Relaxed surfaces of HfZr2Sb3Ir3 (Imm2)

Miller indices refer to the conventional cell with roughly a = 4.5 Å, b = 13.4 Å, c = 6.3 Å. A slab's termination, or an adsorbate's site, needn't be the most stable one. Unless it was free, the lattice is the bulk crystal's, which may come from another functional.

A (010) slab (2 Hf, 6 Ir, 6 Sb and 4 Zr atoms), relaxed in r2SCAN+rVV10:
18
Lattice="4.4575 0 0 0 6.3049 0 0 0 26.1446" pbc="T T F"
Sb 0 3.054 7.321
Zr 0 6.272 7.592
Ir 2.229 4.751 7.705
Ir 0 1.562 9.737
Hf 2.229 3.185 9.69
Sb 2.229 0.057 9.765
Sb 0 3.166 11.944
Ir 2.229 4.741 11.95
Zr 0 0.009 11.969
Sb 2.229 0.013 14.201
Ir 0 1.588 14.195
Zr 2.229 3.162 14.175
Sb 0 3.209 16.379
Ir 2.229 4.714 16.407
Hf 0 0.032 16.455
Ir 0 1.599 18.44
Zr 2.229 3.12 18.552
Sb 2.229 6.207 18.824

A (132) slab (5 Hf, 15 Ir, 15 Sb and 10 Zr atoms), relaxed in r2SCAN+rVV10 with the first 9 atoms held:
45
Lattice="7.7215 0 0 0.0008 10.9193 0 0 0 23.9352" pbc="T T F"
Sb 5.152 1.821 11.969
Ir 7.716 2.722 11.977
Zr 2.574 3.64 11.967
Sb 7.72 5.457 11.971
Ir 2.568 6.373 11.958
Zr 5.149 7.28 11.967
Sb 2.572 9.1 11.965
Ir 5.16 10.013 11.969
Hf 7.721 10.918 11.97
Sb 5.035 1.902 7.304
Sb 7.634 5.535 7.317
Sb 2.472 9.159 7.325
Zr 7.687 0.026 7.589
Hf 2.532 3.669 7.628
Zr 5.113 7.306 7.591
Ir 0.023 2.726 7.696
Ir 2.582 6.351 7.706
Ir 5.16 10.005 7.696
Ir 3.819 2.759 9.741
Zr 6.454 3.627 9.69
Ir 6.412 6.399 9.74
Hf 1.299 7.269 9.7
Zr 3.88 10.908 9.691
Sb 1.313 1.792 9.777
Sb 3.893 5.444 9.772
Sb 6.468 9.08 9.772
Ir 1.245 10.027 9.75
Sb 1.316 1.802 14.165
Ir 3.836 2.758 14.197
Hf 6.446 3.63 14.236
Sb 3.89 5.436 14.161
Ir 6.394 6.386 14.194
Zr 1.305 7.267 14.245
Sb 6.469 9.078 14.161
Ir 1.246 10.039 14.185
Zr 3.881 10.907 14.246
Ir 0.005 2.731 16.228
Ir 2.598 6.367 16.242
Ir 5.164 9.984 16.24
Zr 7.684 0.027 16.343
Zr 2.539 3.67 16.346
Hf 5.11 7.302 16.311
Sb 5.057 1.894 16.615
Sb 7.608 5.532 16.624
Sb 2.48 9.169 16.623

A (100) slab (5 Hf, 15 Ir, 15 Sb and 10 Zr atoms), relaxed in r2SCAN+rVV10:
45
Lattice="6.3049 0 0 0 13.3741 0 0 0 23.9151" pbc="T T F"
Sb 3.268 0 7.296
Sb 3.248 4.467 7.317
Sb 3.248 8.907 7.317
Hf 0.03 0 7.616
Zr 0.025 4.455 7.581
Zr 0.025 8.919 7.581
Ir 1.537 2.213 7.685
Ir 1.55 6.687 7.7
Ir 1.537 11.161 7.685
Ir 4.769 0 9.742
Zr 3.11 2.225 9.68
Ir 4.748 4.467 9.729
Hf 3.12 6.687 9.692
Ir 4.748 8.907 9.729
Zr 3.11 11.149 9.68
Sb 6.246 2.232 9.763
Sb 6.251 6.687 9.76
Sb 6.246 11.142 9.763
Sb 3.137 0 11.958
Hf 6.302 0 11.958
Ir 1.541 2.221 11.958
Sb 3.139 4.458 11.958
Zr 6.297 4.461 11.958
Ir 1.565 6.687 11.958
Sb 3.139 8.916 11.958
Zr 6.297 8.913 11.958
Ir 1.541 11.154 11.958
Ir 4.769 0 14.173
Zr 3.11 2.225 14.235
Sb 6.246 2.232 14.152
Ir 4.748 4.467 14.186
Hf 3.12 6.687 14.223
Sb 6.251 6.687 14.156
Ir 4.748 8.907 14.186
Zr 3.11 11.149 14.235
Sb 6.246 11.142 14.152
Ir 1.537 2.213 16.23
Ir 1.55 6.687 16.215
Ir 1.537 11.161 16.23
Hf 0.03 0 16.299
Zr 0.025 4.455 16.334
Zr 0.025 8.919 16.334
Sb 3.268 0 16.619
Sb 3.248 4.467 16.599
Sb 3.248 8.907 16.599

A (051) slab (5 Hf, 15 Ir, 15 Sb and 10 Zr atoms), relaxed in r2SCAN+rVV10 with the first 17 atoms held:
45
Lattice="4.4575 0 0 2.2288 17.1222 0 0 0 27.7186" pbc="T T F"
Sb 4.458 4.643 11.596
Hf 2.229 11.32 12.012
Ir 2.229 6.092 12.204
Sb 2.229 0.867 12.425
Zr 4.458 7.544 12.831
Ir 4.458 2.311 13.045
Sb 2.229 14.224 13.244
Zr 2.229 3.772 13.653
Ir 4.458 15.683 13.863
Sb 4.458 10.447 14.059
Hf 0 0.002 14.475
Ir 2.229 11.897 14.666
Sb 2.229 6.671 14.887
Zr 4.458 13.349 15.294
Ir 4.458 8.116 15.507
Sb 4.458 2.906 15.706
Zr 2.229 9.576 16.115
Sb 4.457 6.523 7.616
Ir 2.228 7.845 8.315
Sb 2.228 2.684 8.464
Zr 4.457 9.359 8.825
Ir 4.457 4.121 8.972
Sb 2.229 15.984 9.3
Hf 2.228 5.567 9.538
Ir 2.229 0.322 9.792
Sb 4.457 12.181 9.878
Zr 4.457 1.753 10.348
Ir 2.229 13.641 10.619
Sb 2.229 8.452 10.851
Zr 4.457 15.045 11.166
Ir 4.457 9.847 11.413
Ir 2.229 4.328 16.296
Sb 4.458 16.274 16.546
Hf 4.458 5.791 16.941
Ir 4.457 0.59 17.12
Sb 2.229 12.495 17.357
Zr 2.229 2.04 17.771
Ir 4.458 13.935 17.97
Sb 4.458 8.777 18.139
Zr 2.229 15.37 18.512
Ir 2.229 10.176 18.785
Sb 2.229 4.794 19.108
Hf 4.457 11.622 19.318
Ir 4.459 6.485 19.388
Zr 2.229 7.812 20.039

A (010) slab (3 Hf, 9 Ir, 9 Sb and 6 Zr atoms), relaxed in r2SCAN+rVV10 with the first 9 atoms held:
27
Lattice="4.4575 0 0 0 6.3049 0 0 0 32.8316" pbc="T T F"
Ir 0 1.57 14.197
Zr 2.229 3.151 14.187
Sb 2.229 6.303 14.191
Hf 0 0.002 16.416
Sb 0 3.156 16.416
Ir 2.229 4.742 16.416
Ir 0 1.57 18.634
Zr 2.229 3.151 18.645
Sb 2.229 6.303 18.641
Sb 0 3.036 7.321
Zr 0 6.255 7.593
Ir 2.229 4.735 7.704
Ir 0 1.546 9.739
Hf 2.229 3.168 9.691
Sb 2.229 0.041 9.764
Sb 0 3.15 11.948
Ir 2.229 4.725 11.953
Zr 0 6.299 11.967
Sb 0 3.15 20.884
Ir 2.229 4.725 20.878
Zr 0 6.299 20.865
Sb 2.229 0.041 23.067
Ir 0 1.546 23.092
Hf 2.229 3.168 23.141
Ir 2.229 4.735 25.128
Zr 0 6.255 25.239
Sb 0 3.036 25.51
